Relaxed structures from a DFT study of interstitial C at the 1/2⟨111⟩ edge dislocation in W (Im-3m)

They can include metastable forms and reference structures, such as a clean host or a free molecule. Learned potentials proposed many of the starting structures, and made any amorphous part.

The defect in the dipole's cell (CW609), relaxed in PBEsol with the first 425 atoms held:
610
Lattice="39.8148 0 0 0.4843 31.2347 -2.5757 0 0 7.7272" pbc="T T T"
W 19.298 15.622 -1.289
W 0.711 15.689 -1.291
W 3.355 15.82 -1.294
W 16.659 15.759 -1.286
W 6.01 15.929 -1.294
W 14.012 15.882 -1.284
W 8.679 15.984 -1.291
W 11.351 15.967 -1.287
W 0.592 20.234 -1.29
W 3.272 20.339 -1.292
W 16.762 20.297 -1.286
W 5.967 20.417 -1.292
W 11.377 20.444 -1.288
W 14.076 20.389 -1.286
W 8.672 20.455 -1.29
W 0.388 24.712 -1.285
W 3.152 24.807 -1.289
W 16.925 24.777 -1.291
W 5.909 24.88 -1.291
W 8.663 24.918 -1.29
W 11.415 24.911 -1.289
W 14.168 24.861 -1.289
W 40.011 29.091 -1.287
W 3.028 29.21 -1.289
W 17.08 29.177 -1.29
W 5.849 29.31 -1.29
W 14.257 29.289 -1.29
W 8.653 29.368 -1.291
W 11.45 29.361 -1.29
W 5.374 9.097 -0.057
W 7.901 9.272 -0.063
W 0.574 0.068 -0.001
W 17.627 0.074 -0.002
W 3.426 0.197 -0.001
W 14.772 0.211 -0.003
W 6.273 0.311 -0.003
W 11.928 0.324 0
W 9.102 0.365 -0.002
W 23.455 4.192 0
W 34.573 4.195 0
W 20.657 4.295 0.002
W 37.372 4.295 -0.003
W 0.37 4.408 -0.006
W 17.84 4.415 0.005
W 3.21 4.536 -0.01
W 14.991 4.553 0.006
W 6.105 4.687 -0.01
W 12.079 4.715 -0.001
W 9.093 4.819 0
W 23.569 8.638 -0.002
W 26.292 8.576 -0.002
W 29.019 8.553 -0.001
W 31.748 8.574 0.001
W 34.474 8.634 0.002
W 20.855 8.729 0.001
W 37.193 8.722 -0.002
W 18.154 8.838 0.008
W 39.901 8.827 -0.008
W 2.76 8.949 -0.023
W 15.489 8.968 0.026
W 10.375 9.293 0.041
W 29.024 13.022 -0.001
W 31.713 13.048 0.002
W 23.664 13.137 -0.005
W 26.338 13.055 -0.004
W 34.39 13.124 0.003
W 37.052 13.234 0.002
W 21.007 13.252 -0.003
W 18.364 13.384 -0.001
W 39.701 13.363 0
W 2.523 13.502 -0.004
W 15.731 13.528 0.002
W 5.157 13.643 -0.005
W 7.801 13.742 -0.004
W 13.098 13.666 0.002
W 10.452 13.753 0
W 36.952 17.787 0.001
W 18.472 17.949 0.001
W 39.592 17.923 -0.003
W 2.43 18.047 -0.005
W 5.097 18.148 -0.005
W 15.82 18.071 0.002
W 7.779 18.21 -0.003
W 10.468 18.217 0
W 13.151 18.166 0.002
W 39.41 22.452 0.003
W 2.308 22.552 -0.002
W 5.031 22.632 -0.004
W 15.933 22.578 -0.001
W 7.758 22.681 -0.003
W 10.486 22.687 -0.001
W 13.212 22.651 0
W 2.158 26.983 0
W 16.072 27.02 -0.002
W 4.952 27.076 -0.002
W 7.733 27.134 -0.003
W 10.508 27.145 -0.002
W 13.285 27.104 -0.001
W 38.972 31.217 -0.001
W 12.895 9.13 0.063
W 7.845 6.914 1.249
W 36.509 2.071 1.286
W 19.623 2.152 1.289
W 39.346 2.193 1.285
W 2.385 2.325 1.284
W 16.77 2.29 1.288
W 13.895 2.44 1.286
W 5.261 2.468 1.286
W 8.141 2.579 1.282
W 11.014 2.568 1.288
W 28.098 6.325 1.287
W 30.85 6.332 1.288
W 22.591 6.436 1.289
W 25.346 6.362 1.287
W 33.605 6.383 1.288
W 19.829 6.534 1.292
W 36.365 6.465 1.286
W 17.058 6.646 1.3
W 39.13 6.564 1.281
W 2.091 6.674 1.271
W 4.908 6.789 1.259
W 14.248 6.765 1.31
W 11.331 6.902 1.325
W 25.418 10.831 1.284
W 28.12 10.79 1.286
W 30.826 10.796 1.288
W 33.528 10.847 1.29
W 22.728 10.913 1.284
W 36.219 10.936 1.29
W 20.054 11.022 1.287
W 38.894 11.047 1.287
W 17.401 11.149 1.293
W 1.731 11.175 1.279
W 4.355 11.326 1.27
W 14.775 11.3 1.302
W 6.958 11.479 1.267
W 9.565 11.543 1.288
W 12.173 11.461 1.306
W 33.473 15.345 1.292
W 22.818 15.442 1.283
W 36.124 15.464 1.291
W 20.178 15.576 1.285
W 38.766 15.598 1.287
W 1.592 15.734 1.284
W 17.539 15.714 1.289
W 14.896 15.844 1.292
W 4.239 15.86 1.281
W 12.24 15.945 1.29
W 6.899 15.955 1.283
W 9.57 15.986 1.287
W 38.631 20.154 1.289
W 1.483 20.271 1.284
W 17.653 20.261 1.288
W 4.169 20.369 1.283
W 6.868 20.435 1.285
W 12.278 20.431 1.289
W 14.973 20.361 1.29
W 9.574 20.457 1.287
W 1.309 24.746 1.289
W 4.072 24.835 1.286
W 15.086 24.836 1.286
W 6.828 24.898 1.285
W 9.58 24.921 1.286
W 12.332 24.899 1.287
W 1.141 29.131 1.288
W 18.025 29.135 1.285
W 3.97 29.246 1.286
W 6.786 29.336 1.285
W 12.383 29.343 1.285
W 15.196 29.255 1.286
W 9.586 29.374 1.285
W 3.644 8.994 2.544
W 6.228 9.16 2.504
W 8.746 9.3 2.54
W 18.579 0.028 2.575
W 1.525 0.112 2.575
W 4.377 0.238 2.574
W 15.724 0.166 2.573
W 7.218 0.338 2.571
W 12.874 0.291 2.574
W 10.042 0.362 2.574
W 32.716 4.143 2.576
W 35.505 4.226 2.575
W 21.591 4.258 2.577
W 38.308 4.331 2.572
W 1.313 4.449 2.568
W 18.781 4.373 2.579
W 15.946 4.505 2.583
W 4.167 4.583 2.566
W 7.089 4.737 2.574
W 13.058 4.661 2.581
W 10.076 4.81 2.566
W 24.476 8.614 2.573
W 27.2 8.563 2.574
W 29.928 8.555 2.576
W 32.656 8.59 2.577
W 21.758 8.696 2.575
W 35.381 8.661 2.577
W 19.052 8.8 2.581
W 38.098 8.755 2.572
W 0.982 8.865 2.564
W 16.375 8.921 2.593
W 13.754 9.07 2.625
W 11.222 9.255 2.642
W 27.232 13.038 2.573
W 29.921 13.024 2.576
W 24.554 13.105 2.571
W 32.607 13.068 2.578
W 21.891 13.211 2.572
W 35.28 13.158 2.579
W 19.244 13.339 2.574
W 37.936 13.276 2.577
W 0.766 13.408 2.574
W 16.608 13.479 2.577
W 3.401 13.55 2.571
W 13.976 13.623 2.578
W 6.037 13.683 2.571
W 11.336 13.732 2.577
W 8.685 13.758 2.573
W 37.831 17.834 2.575
W 19.353 17.905 2.576
W 0.66 17.966 2.572
W 16.705 18.033 2.577
W 3.317 18.084 2.57
W 14.043 18.138 2.578
W 5.99 18.174 2.571
W 8.675 18.219 2.573
W 11.364 18.205 2.576
W 0.498 22.487 2.577
W 16.838 22.548 2.574
W 3.215 22.581 2.572
W 14.12 22.63 2.576
W 5.939 22.653 2.572
W 8.667 22.688 2.573
W 11.395 22.68 2.575
W 40.102 26.911 2.577
W 3.09 27.016 2.574
W 17.005 26.986 2.572
W 5.88 27.1 2.573
W 8.658 27.144 2.573
W 11.433 27.137 2.574
W 14.212 27.08 2.574
W 3.022 6.712 3.841
W 5.87 6.835 3.829
W 5.223 11.382 3.842
W 7.826 11.514 3.846
W 20.57 2.109 3.864
W 37.454 2.111 3.861
W 0.48 2.236 3.86
W 17.724 2.243 3.864
W 3.342 2.372 3.86
W 14.856 2.39 3.862
W 6.223 2.512 3.862
W 11.973 2.532 3.86
W 9.099 2.584 3.859
W 26.263 6.345 3.862
W 29.015 6.322 3.863
W 31.768 6.345 3.864
W 23.51 6.408 3.863
W 34.524 6.407 3.863
W 20.75 6.499 3.866
W 37.286 6.497 3.86
W 0.238 6.599 3.854
W 17.984 6.607 3.872
W 15.193 6.724 3.884
W 8.96 6.919 3.85
W 12.319 6.864 3.899
W 26.318 10.813 3.861
W 29.022 10.786 3.862
W 31.728 10.808 3.864
W 23.624 10.882 3.859
W 34.427 10.874 3.866
W 20.943 10.983 3.861
W 37.113 10.971 3.865
W 18.283 11.105 3.866
W 39.78 11.088 3.86
W 2.609 11.222 3.852
W 15.648 11.246 3.874
W 13.041 11.413 3.883
W 10.437 11.53 3.874
W 23.701 15.4 3.858
W 34.358 15.382 3.868
W 21.058 15.53 3.86
W 37.005 15.508 3.865
W 39.646 15.643 3.862
W 18.419 15.668 3.863
W 2.473 15.778 3.858
W 15.778 15.802 3.867
W 5.124 15.897 3.857
W 13.127 15.916 3.867
W 7.788 15.974 3.86
W 10.46 15.981 3.864
W 18.542 20.222 3.863
W 39.518 20.195 3.863
W 2.377 20.306 3.859
W 15.868 20.331 3.865
W 5.068 20.395 3.859
W 7.77 20.447 3.861
W 13.178 20.412 3.865
W 10.476 20.453 3.863
W 2.231 24.778 3.863
W 16.005 24.808 3.861
W 4.99 24.859 3.861
W 7.746 24.911 3.861
W 10.498 24.919 3.862
W 13.25 24.882 3.862
W 39.063 29.049 3.864
W 2.086 29.171 3.863
W 16.137 29.217 3.861
W 4.91 29.28 3.861
W 13.319 29.319 3.861
W 7.72 29.356 3.861
W 10.518 29.371 3.861
W 16.676 0.12 5.149
W 5.325 0.277 5.149
W 13.822 0.253 5.149
W 8.161 0.356 5.148
W 36.438 4.259 5.149
W 39.246 4.369 5.146
W 2.259 4.491 5.142
W 5.133 4.634 5.141
W 11.078 4.768 5.137
W 25.384 8.593 5.149
W 39.001 8.79 5.146
W 1.873 8.905 5.135
W 4.513 9.043 5.108
W 7.064 9.223 5.073
W 28.128 13.027 5.149
W 25.445 13.078 5.147
W 22.777 13.173 5.147
W 20.125 13.295 5.148
W 1.645 13.455 5.149
W 4.278 13.598 5.146
W 6.918 13.717 5.147
W 38.711 17.879 5.149
W 1.544 18.008 5.147
W 4.206 18.118 5.146
W 6.884 18.195 5.147
W 17.742 22.515 5.148
W 4.122 22.608 5.147
W 6.848 22.669 5.148
W 6.806 27.119 5.148
W 9.583 27.148 5.149
W 15.141 27.052 5.149
W 39.438 0.025 5.15
W 2.475 0.155 5.151
W 10.984 0.347 5.151
W 22.524 4.224 5.152
W 33.644 4.167 5.151
W 19.72 4.334 5.154
W 16.896 4.459 5.158
W 14.028 4.606 5.156
W 8.095 4.783 5.159
W 28.11 8.556 5.15
W 30.838 8.562 5.152
W 33.565 8.611 5.153
W 22.663 8.666 5.15
W 36.287 8.69 5.151
W 19.952 8.763 5.154
W 17.263 8.878 5.163
W 14.616 9.017 5.187
W 12.057 9.2 5.225
W 9.556 9.3 5.156
W 30.817 13.033 5.152
W 33.499 13.094 5.154
W 36.167 13.195 5.154
W 38.819 13.319 5.152
W 17.486 13.431 5.151
W 14.854 13.577 5.154
W 12.218 13.703 5.154
W 9.568 13.762 5.15
W 20.233 17.86 5.15
W 17.589 17.992 5.153
W 14.932 18.106 5.154
W 9.572 18.221 5.15
W 12.259 18.189 5.153
W 1.403 22.52 5.151
W 15.027 22.606 5.151
W 9.577 22.69 5.15
W 12.304 22.668 5.151
W 1.223 26.947 5.152
W 4.022 27.047 5.15
W 12.358 27.123 5.15
W 38.021 31.173 5.15
W 35.567 2.032 6.438
W 18.675 2.197 6.44
W 38.399 2.151 6.436
W 1.431 2.28 6.436
W 15.814 2.339 6.439
W 4.301 2.42 6.437
W 12.933 2.49 6.436
W 7.182 2.55 6.436
W 10.057 2.582 6.439
W 27.181 6.332 6.438
W 29.933 6.325 6.439
W 24.428 6.383 6.439
W 32.686 6.362 6.44
W 35.444 6.435 6.438
W 21.671 6.467 6.441
W 38.208 6.53 6.435
W 1.163 6.636 6.426
W 18.907 6.569 6.446
W 3.961 6.749 6.413
W 6.849 6.882 6.393
W 27.219 10.799 6.437
W 29.924 10.788 6.439
W 32.629 10.825 6.441
W 21.835 10.947 6.436
W 24.52 10.855 6.435
W 35.324 10.903 6.442
W 38.005 11.008 6.439
W 0.849 11.131 6.433
W 19.167 11.063 6.44
W 16.523 11.196 6.447
W 3.483 11.273 6.424
W 6.089 11.435 6.417
W 8.694 11.537 6.429
W 35.241 15.422 6.443
W 21.938 15.485 6.435
W 37.886 15.553 6.44
W 16.128 6.685 6.456
W 13.293 6.811 6.466
W 10.273 6.922 6.451
W 13.906 11.357 6.457
W 11.304 11.501 6.455
W 27.283 19.735 -1.302
W 29.898 19.695 -1.272
W 32.511 19.795 -1.266
W 24.684 19.881 -1.305
W 22.071 20.047 -1.298
W 35.117 19.967 -1.274
W 37.75 20.109 -1.284
W 19.428 20.181 -1.29
W 25.304 24.433 -1.327
W 34.662 24.492 -1.259
W 22.464 24.56 -1.311
W 37.442 24.607 -1.276
W 19.688 24.674 -1.298
W 28.531 28.681 -1.313
W 31.401 28.689 -1.286
W 25.618 28.795 -1.317
W 34.297 28.829 -1.285
W 22.766 28.912 -1.297
W 19.916 29.048 -1.293
W 37.167 28.966 -1.284
W 31.821 24.342 -1.227
W 28.45 24.351 -1.178
W 26.534 22.045 -0.069
W 27.339 26.65 -0.084
W 26.237 4.124 -0.002
W 29.013 4.097 -0.001
W 31.789 4.123 0
W 26.375 17.535 -0.004
W 29.025 17.473 0.003
W 31.68 17.518 0.004
W 34.32 17.642 0.007
W 23.741 17.666 -0.004
W 21.11 17.812 -0.002
W 29.028 21.91 -0.004
W 23.977 22.228 -0.04
W 34.092 22.192 0.041
W 36.729 22.336 0.015
W 21.332 22.366 -0.015
W 18.644 22.48 -0.005
W 30.48 26.435 0.005
W 24.537 26.648 -0.023
W 33.48 26.621 0.012
W 21.695 26.784 -0.013
W 36.348 26.756 0.012
W 18.874 26.91 -0.006
W 39.168 26.875 0.004
W 27.602 30.913 -0.01
W 30.431 30.887 0
W 24.762 31.004 -0.006
W 33.265 30.965 0.001
W 21.913 31.128 -0.003
W 36.119 31.089 0
W 31.542 21.982 0.07
C 28.53 25.209 0.747
W 26.313 24.395 1.242
W 25.274 1.932 1.284
W 28.078 1.877 1.284
W 30.875 1.887 1.287
W 22.454 2.031 1.287
W 33.683 1.962 1.289
W 25.467 15.325 1.283
W 28.134 15.259 1.286
W 30.808 15.266 1.291
W 28.153 19.697 1.282
W 30.771 19.709 1.31
W 25.55 19.828 1.269
W 33.377 19.857 1.312
W 22.945 19.997 1.276
W 35.99 20.019 1.299
W 20.312 20.139 1.283
W 32.833 24.397 1.334
W 23.414 24.519 1.262
W 35.601 24.531 1.313
W 20.61 24.637 1.274
W 38.363 24.643 1.297
W 17.845 24.744 1.283
W 29.479 28.661 1.286
W 32.363 28.721 1.288
W 26.592 28.753 1.293
W 23.723 28.866 1.279
W 35.256 28.876 1.291
W 20.864 29.003 1.282
W 38.117 29.009 1.29
W 30.129 24.107 1.354
W 27.365 21.979 2.519
W 24.84 22.173 2.523
W 28.514 26.361 2.527
W 27.163 4.109 2.574
W 29.938 4.1 2.575
W 24.382 4.167 2.574
W 27.257 17.504 2.574
W 29.911 17.474 2.58
W 24.618 17.619 2.571
W 32.561 17.555 2.582
W 35.197 17.69 2.581
W 21.987 17.764 2.572
W 29.846 21.878 2.64
W 32.366 22.085 2.645
W 34.962 22.247 2.607
W 22.221 22.323 2.553
W 19.544 22.444 2.568
W 37.618 22.375 2.588
W 31.539 26.501 2.598
W 25.524 26.596 2.555
W 22.64 26.74 2.559
W 34.446 26.671 2.596
W 37.289 26.799 2.586
W 19.812 26.87 2.568
W 28.551 30.887 2.57
W 31.372 30.9 2.576
W 25.71 30.972 2.574
W 34.214 31.002 2.575
W 22.862 31.085 2.573
W 37.071 31.132 2.575
W 20.012 31.217 2.574
W 26.421 19.781 3.845
W 23.817 19.94 3.848
W 24.341 24.479 3.83
W 21.538 24.598 3.844
W 27.571 28.691 3.848
W 26.209 1.91 3.862
W 29.009 1.871 3.861
W 31.809 1.907 3.863
W 23.395 1.996 3.863
W 34.624 1.996 3.864
W 26.356 15.297 3.86
W 29.025 15.253 3.864
W 31.698 15.284 3.868
W 29.026 19.679 3.877
W 31.641 19.75 3.888
W 34.245 19.916 3.882
W 21.193 20.095 3.856
W 36.869 20.065 3.871
W 27.218 24.312 3.881
W 33.719 24.453 3.906
W 36.519 24.57 3.883
W 18.766 24.709 3.856
W 39.285 24.678 3.869
W 30.444 28.648 3.861
W 24.683 28.815 3.851
W 33.334 28.777 3.868
W 36.213 28.924 3.868
W 21.818 28.956 3.856
W 18.969 29.092 3.859
W 30.818 24.304 3.973
W 25.31 4.144 5.15
W 28.088 4.101 5.15
W 25.496 17.574 5.147
W 22.864 17.715 5.147
W 28.204 21.964 5.121
W 25.684 22.099 5.089
W 23.1 22.275 5.122
W 20.439 22.406 5.14
W 29.496 26.423 5.138
W 26.504 26.538 5.107
W 23.596 26.694 5.132
W 20.75 26.829 5.14
W 17.938 26.948 5.147
W 26.661 30.93 5.142
W 29.494 30.887 5.144
W 23.809 31.047 5.144
W 20.962 31.172 5.149
W 30.863 4.109 5.151
W 28.141 17.482 5.152
W 30.796 17.492 5.157
W 33.441 17.596 5.157
W 36.074 17.739 5.155
W 30.69 21.958 5.231
W 33.223 22.141 5.202
W 35.84 22.293 5.173
W 38.514 22.414 5.158
W 32.499 26.562 5.182
W 35.396 26.714 5.167
W 38.229 26.837 5.158
W 32.319 30.929 5.152
W 35.167 31.047 5.151
W 27.146 1.889 6.435
W 29.942 1.877 6.437
W 32.744 1.931 6.439
W 24.335 1.962 6.437
W 21.51 2.072 6.438
W 27.244 15.273 6.437
W 29.916 15.254 6.441
W 32.586 15.311 6.445
W 24.583 15.36 6.434

The defect in the perfect supercell (CW216), relaxed in PBEsol with the first 30 atoms held:
217
Lattice="21.8559 0 0 10.9279 20.0759 3.8636 0 0 7.7272" pbc="T T T"
W 13.66 0 0
W 12.749 2.231 1.288
W 12.749 6.692 1.288
W 11.839 0 2.576
W 11.839 13.384 2.576
W 14.571 13.384 2.576
W 13.66 11.153 3.864
W 19.124 15.615 3.864
W 30.052 15.615 3.864
W 12.749 0 5.152
W 12.749 4.461 5.152
W 12.749 8.923 5.152
W 10.017 13.384 5.152
W 12.749 13.384 5.152
W 15.481 13.384 5.152
W 20.945 17.845 5.152
W 23.677 17.845 5.152
W 26.409 17.845 5.152
W 11.839 11.153 6.439
W 17.303 15.615 6.439
W 28.231 15.615 6.439
W 10.928 13.384 7.727
W 13.66 13.384 7.727
W 21.856 17.845 7.727
W 24.588 17.845 7.727
W 12.749 11.153 9.015
W 18.213 15.615 9.015
W 29.141 15.615 9.015
W 22.767 17.845 10.303
W 25.499 17.845 10.303
W 16.395 0.001 0
W 19.126 0.003 0.003
W 1.819 2.172 1.335
W 4.606 2.167 1.342
W 7.309 2.218 1.307
W 10.028 2.228 1.296
W 15.485 2.23 1.286
W 18.219 2.234 1.286
W 20.95 2.232 1.292
W 4.565 6.674 1.31
W 7.289 6.691 1.303
W 10.018 6.692 1.293
W 22.754 8.946 2.544
W 14.572 0 2.575
W 17.306 0.003 2.576
W 20.038 0.002 2.583
W 6.395 4.45 2.609
W 22.783 4.443 2.589
W 9.118 4.46 2.587
W 11.842 4.462 2.579
W 14.571 4.459 2.573
W 17.303 4.462 2.567
W 20.044 4.465 2.551
W 6.368 8.917 2.577
W 9.102 8.922 2.579
W 11.835 8.924 2.577
W 14.563 8.924 2.571
W 17.288 8.93 2.562
W 20.014 8.941 2.551
W 25.491 8.918 2.557
W 9.104 13.381 2.576
W 3.668 4.445 2.663
W 19.103 6.703 3.832
W 21.831 6.708 3.778
W 19.106 11.174 3.845
W 21.849 11.178 3.844
W 24.593 11.17 3.846
W 2.745 2.207 3.897
W 5.485 2.212 3.889
W 8.211 2.223 3.879
W 10.936 2.229 3.869
W 13.663 2.23 3.863
W 16.396 2.231 3.861
W 19.131 2.237 3.864
W 21.864 2.236 3.884
W 5.455 6.688 3.89
W 8.196 6.691 3.874
W 10.927 6.694 3.868
W 13.656 6.692 3.861
W 16.38 6.693 3.853
W 24.572 6.71 3.852
W 8.193 11.15 3.864
W 10.927 11.153 3.864
W 16.383 11.158 3.857
W 27.317 11.151 3.857
W 10.925 15.611 3.867
W 13.658 15.61 3.867
W 16.391 15.612 3.866
W 21.858 15.62 3.86
W 24.591 15.618 3.86
W 27.322 15.617 3.862
W 13.668 20.047 3.883
W 10.927 20.067 3.875
W 16.407 20.053 3.877
W 19.136 20.066 3.873
W 21.862 20.074 3.867
W 15.48 4.461 5.147
W 18.209 4.462 5.138
W 20.934 4.48 5.131
W 15.471 8.925 5.144
W 18.189 8.935 5.134
W 26.404 8.922 5.148
W 20.893 8.986 5.099
W 23.68 8.981 5.106
W 7.285 13.382 5.15
W 18.209 13.391 5.147
W 20.942 13.397 5.142
W 23.68 13.396 5.142
W 26.412 13.386 5.146
W 15.484 0 5.151
W 18.219 0.006 5.154
W 20.948 0.003 5.16
W 4.58 4.438 5.194
W 7.302 4.457 5.17
W 10.024 4.462 5.158
W 23.68 4.485 5.207
W 7.28 8.919 5.154
W 10.014 8.923 5.154
W 10.015 17.843 5.158
W 12.747 17.834 5.162
W 15.484 17.833 5.162
W 18.218 17.839 5.157
W 29.142 17.848 5.154
W 22.555 6.941 6.277
W 3.678 2.167 6.446
W 9.123 2.226 6.449
W 11.845 2.23 6.442
W 14.575 2.23 6.438
W 17.307 2.233 6.437
W 20.051 2.245 6.445
W 9.109 6.692 6.448
W 11.836 6.693 6.441
W 14.563 6.693 6.435
W 17.279 6.693 6.428
W 19.965 6.711 6.41
W 6.373 11.15 6.437
W 9.104 11.152 6.44
W 14.565 11.155 6.437
W 17.29 11.163 6.43
W 20.02 11.176 6.426
W 22.758 11.182 6.421
W 25.5 11.162 6.429
W 9.104 15.612 6.441
W 11.835 15.611 6.443
W 14.569 15.609 6.443
W 20.035 15.617 6.438
W 22.768 15.619 6.436
W 25.501 15.618 6.436
W 20.044 20.071 6.446
W 6.404 2.207 6.46
W 22.785 2.21 6.46
W 6.374 6.691 6.45
W 25.453 6.661 6.462
W 11.834 20.059 6.458
W 14.577 20.051 6.46
W 17.32 20.055 6.458
C 23.678 5.577 7.083
W 8.22 4.46 7.74
W 10.936 4.46 7.732
W 13.662 4.46 7.726
W 16.389 4.461 7.72
W 19.125 4.462 7.718
W 21.902 4.492 7.706
W 5.448 8.909 7.723
W 8.191 8.92 7.731
W 10.924 8.923 7.729
W 13.653 8.923 7.725
W 16.376 8.928 7.718
W 19.095 8.946 7.707
W 24.57 8.944 7.708
W 21.821 8.987 7.722
W 8.195 13.382 7.727
W 16.388 13.388 7.725
W 19.118 13.394 7.721
W 21.854 13.398 7.719
W 24.59 13.39 7.719
W 27.321 13.385 7.723
W 10.925 17.839 7.736
W 13.659 17.833 7.737
W 16.397 17.833 7.735
W 19.13 17.839 7.732
W 27.322 17.848 7.727
W 30.052 17.847 7.731
W 5.533 4.442 7.758
W 2.944 4.212 7.892
W 15.475 6.691 9.009
W 18.197 6.696 8.998
W 20.919 6.715 8.974
W 23.675 6.668 8.962
W 7.28 11.148 9.013
W 10.015 11.153 9.016
W 15.474 11.157 9.011
W 18.2 11.166 9.006
W 20.932 11.181 9.005
W 23.676 11.171 9.002
W 26.407 11.151 9.007
W 10.015 15.612 9.019
W 12.746 15.609 9.019
W 15.48 15.61 9.018
W 20.947 15.619 9.012
W 23.68 15.62 9.011
W 26.412 15.617 9.012
W 15.495 20.048 9.026
W 12.751 20.058 9.029
W 18.227 20.063 9.025
W 20.953 20.072 9.02
W 17.297 13.39 10.298
W 20.03 13.397 10.296
W 22.767 13.396 10.293
W 25.501 13.39 10.295
W 28.231 13.383 10.3
W 11.836 17.839 10.312
W 14.573 17.831 10.312
W 17.308 17.835 10.31
W 20.039 17.842 10.306
W 28.232 17.847 10.304
W 30.962 17.844 10.308
